Relaxed structures: P-3m1 CaMg2As2(0001) on P-62m CaAgAs(10-10)

2 cells of CaMg2As2(0001) on 1 of CaAgAs(10-10), with [11-20] along [0001]; the film is strained by −1.6% and −4.4% in the plane and +1.8% along its normal. The learned potential PET-MAD placed the film on the substrate, for up to three pairs of terminations. DFT then relaxed up to 6 Å on each side of the interface, with the rest of the substrate held and the rest of the film rigid, and the same atoms of each slab alone.

The interface (12 Ag, 24 As, 18 Ca and 12 Mg atoms), relaxed in r2SCAN+rVV10:
66
Lattice="4.2642 0 0 0 7.1804 0 0 0 60.48" pbc="T T F"
As 0.001 0.005 7.889
Ca 4.263 2.899 7.977
Ag 2.132 5.588 8.145
Ag 2.127 0.902 9.438
As 2.132 3.571 9.891
Ca 4.263 5.732 10.49
Ca 4.263 2.072 11.533
As 2.131 7.178 12.055
Ag 2.132 4.486 12.543
Ag 2.132 1.798 14.094
As 0 3.59 14.094
Ca 0 6.562 14.094
Ag 2.132 4.486 15.646
As 2.132 0 16.167
Ca 0 2.104 16.668
Ca 0 5.695 17.74
As 2.132 3.59 18.24
Ag 2.132 0.896 18.761
As 0 0 20.313
Ca 0 2.971 20.313
Ag 2.132 5.388 20.313
Ag 2.132 0.896 21.865
As 2.132 3.59 22.386
Ca 0 5.695 22.886
Ca 0 2.104 23.958
As 2.132 0 24.458
Ag 2.132 4.486 24.979
Ag 2.13 1.798 26.511
As 4.263 3.597 26.486
Ca 4.263 6.553 26.536
Ag 2.128 4.511 28.045
As 2.13 7.152 28.614
Ca 4.262 2.15 29.015
Ca 4.261 5.595 30.342
As 2.129 3.54 30.545
Ag 2.128 0.926 31.07
Mg 4.259 1.461 33.028
Mg 2.127 4.526 32.987
As 2.127 7.152 33.489
As 4.259 3.682 34.168
Ca 4.259 6.081 35.664
Ca 2.127 2.482 35.763
As 4.258 1.27 37.514
As 2.126 4.893 37.518
Mg 2.126 0.117 38.37
Mg 4.258 3.707 38.37
Mg 4.258 1.279 40.264
Mg 2.126 4.87 40.264
As 2.126 0.105 41.117
As 4.258 3.695 41.117
Ca 2.126 2.494 42.932
Ca 4.258 6.084 42.932
As 4.258 1.291 44.747
As 2.126 4.881 44.747
Mg 2.126 0.117 45.599
Mg 4.258 3.707 45.599
Mg 4.258 1.279 47.494
Mg 2.126 4.87 47.494
As 2.126 0.107 48.348
As 4.258 3.698 48.348
Ca 2.129 2.501 50.134
Ca 4.261 6.091 50.134
As 4.256 1.299 51.993
As 2.124 4.889 51.993
Mg 2.123 0.125 52.694
Mg 4.256 3.715 52.694

The strained slab of P-3m1 CaMg2As2(0001) alone (12 As, 6 Ca and 12 Mg atoms), relaxed in r2SCAN+rVV10:
30
Lattice="4.2642 0 0 0 7.1804 0 0 0 33.6" pbc="T T F"
Mg 4.253 1.235 7.038
Mg 2.121 4.825 7.038
As 2.122 0.061 7.74
As 4.254 3.651 7.74
Ca 2.123 2.447 9.598
Ca 4.255 6.037 9.598
As 4.255 1.252 11.385
As 2.123 4.842 11.385
Mg 2.124 0.08 12.238
Mg 4.256 3.67 12.238
Mg 4.255 1.242 14.132
Mg 2.123 4.833 14.132
As 2.123 0.068 14.985
As 4.255 3.658 14.985
Ca 2.123 2.457 16.8
Ca 4.256 6.047 16.8
As 4.256 1.254 18.615
As 2.124 4.844 18.615
Mg 2.124 0.08 19.467
Mg 4.256 3.67 19.467
Mg 4.255 1.242 21.362
Mg 2.123 4.833 21.362
As 2.123 0.07 22.216
As 4.255 3.661 22.216
Ca 2.126 2.464 24.002
Ca 4.258 6.054 24.002
As 4.254 1.262 25.861
As 2.122 4.852 25.861
Mg 2.121 0.088 26.562
Mg 4.253 3.678 26.562

The interface (12 Ag, 24 As, 18 Ca and 12 Mg atoms), relaxed in r2SCAN+rVV10:
66
Lattice="4.2642 0 0 0 7.1804 0 0 0 60.48" pbc="T T F"
Ca 4.262 1.94 7.822
As 2.13 0.12 8.211
Ag 2.128 4.766 8.95
As 4.262 3.612 10.24
Ca 4.262 6.623 10.245
Ag 2.131 1.835 10.318
Ag 2.132 4.492 11.86
As 2.131 0.01 12.38
Ca 0 2.104 12.848
Ca 0 5.695 13.92
As 2.132 3.59 14.42
Ag 2.132 0.896 14.941
As 0 0 16.493
Ca 0 2.971 16.493
Ag 2.132 5.388 16.493
Ag 2.132 0.896 18.045
As 2.132 3.59 18.566
Ca 0 5.695 19.066
Ca 0 2.104 20.138
As 2.132 0 20.638
Ag 2.132 4.486 21.159
Ag 2.132 1.798 22.711
As 0 3.59 22.711
Ca 0 6.562 22.711
Ag 2.132 4.486 24.263
As 2.132 0 24.784
Ca 0 2.104 25.285
Ca 0 5.692 26.355
As 2.132 3.588 26.836
Ag 2.131 0.889 27.372
Ca 4.263 2.955 28.914
Ag 2.131 5.428 28.879
As 4.263 0.017 28.951
Ag 2.129 0.909 30.601
As 2.131 3.594 30.864
Ca 4.263 5.642 31.442
Mg 4.262 1.725 32.557
As 2.13 0 33.268
Mg 2.131 4.478 33.326
As 4.263 3.585 34.324
Ca 4.263 6.089 35.669
Ca 2.131 2.351 35.829
As 2.131 4.836 37.538
As 4.263 1.207 37.564
Mg 2.131 0.056 38.409
Mg 4.263 3.646 38.409
Mg 4.262 1.219 40.303
Mg 2.13 4.809 40.303
As 2.13 0.044 41.156
As 4.262 3.634 41.156
Ca 2.13 2.433 42.971
Ca 4.262 6.023 42.971
As 4.263 1.23 44.786
As 2.131 4.82 44.786
Mg 2.131 0.056 45.638
Mg 4.263 3.646 45.638
Mg 4.262 1.219 47.533
Mg 2.13 4.809 47.533
As 2.13 0.047 48.387
As 4.262 3.637 48.387
Ca 2.133 2.44 50.173
Ca 0.001 6.03 50.173
As 4.261 1.238 52.032
As 2.128 4.828 52.032
Mg 2.128 0.064 52.733
Mg 4.26 3.654 52.733

The interface (12 Ag, 24 As, 18 Ca and 12 Mg atoms), relaxed in r2SCAN+rVV10:
66
Lattice="4.2642 0 0 0 7.1804 0 0 0 60.48" pbc="T T F"
Ag 2.128 1.228 7.841
As 2.134 3.754 8.069
Ca 0.002 5.638 8.437
Ca 4.261 2.271 9.667
As 2.131 7.157 10.112
Ag 2.128 4.495 10.664
Ag 2.133 1.818 12.19
As 4.264 3.613 12.246
Ca 4.263 6.577 12.17
Ag 2.132 4.486 13.72
As 2.132 0 14.241
Ca 0 2.104 14.742
Ca 0 5.695 15.813
As 2.132 3.59 16.314
Ag 2.132 0.896 16.835
As 0 0 18.387
Ca 0 2.971 18.387
Ag 2.132 5.388 18.387
Ag 2.132 0.896 19.939
As 2.132 3.59 20.46
Ca 0 5.695 20.96
Ca 0 2.104 22.032
As 2.132 0 22.532
Ag 2.132 4.486 23.053
Ag 2.132 1.798 24.605
As 0 3.59 24.605
Ca 0 6.562 24.605
Ag 2.132 4.486 26.157
As 2.133 0 26.647
Ca 0.004 2.09 27.177
Ca 0.006 5.686 28.199
As 2.154 3.588 28.783
Ag 2.13 0.901 29.231
As 4.251 0.07 30.698
Ca 0.06 2.98 30.849
Ag 2.165 5.451 30.775
Mg 2.345 1.012 32.79
Mg 0.125 5.49 32.885
As 2.264 3.82 33.08
As 0.221 0.414 34.27
Ca 0.222 2.877 35.595
Ca 2.348 6.475 35.818
As 2.352 1.698 37.508
As 0.219 5.232 37.511
Mg 0.22 0.5 38.363
Mg 2.352 4.09 38.363
Mg 2.351 1.663 40.257
Mg 0.219 5.253 40.257
As 0.219 0.488 41.11
As 2.351 4.078 41.11
Ca 0.219 2.877 42.925
Ca 2.351 6.468 42.925
As 2.352 1.675 44.739
As 0.219 5.265 44.739
Mg 0.22 0.5 45.592
Mg 2.352 4.09 45.592
Mg 2.351 1.663 47.487
Mg 0.219 5.253 47.487
As 0.219 0.491 48.341
As 2.351 4.081 48.341
Ca 0.222 2.884 50.127
Ca 2.354 6.475 50.127
As 2.349 1.682 51.986
As 0.217 5.272 51.986
Mg 0.217 0.508 52.687
Mg 2.349 4.098 52.687
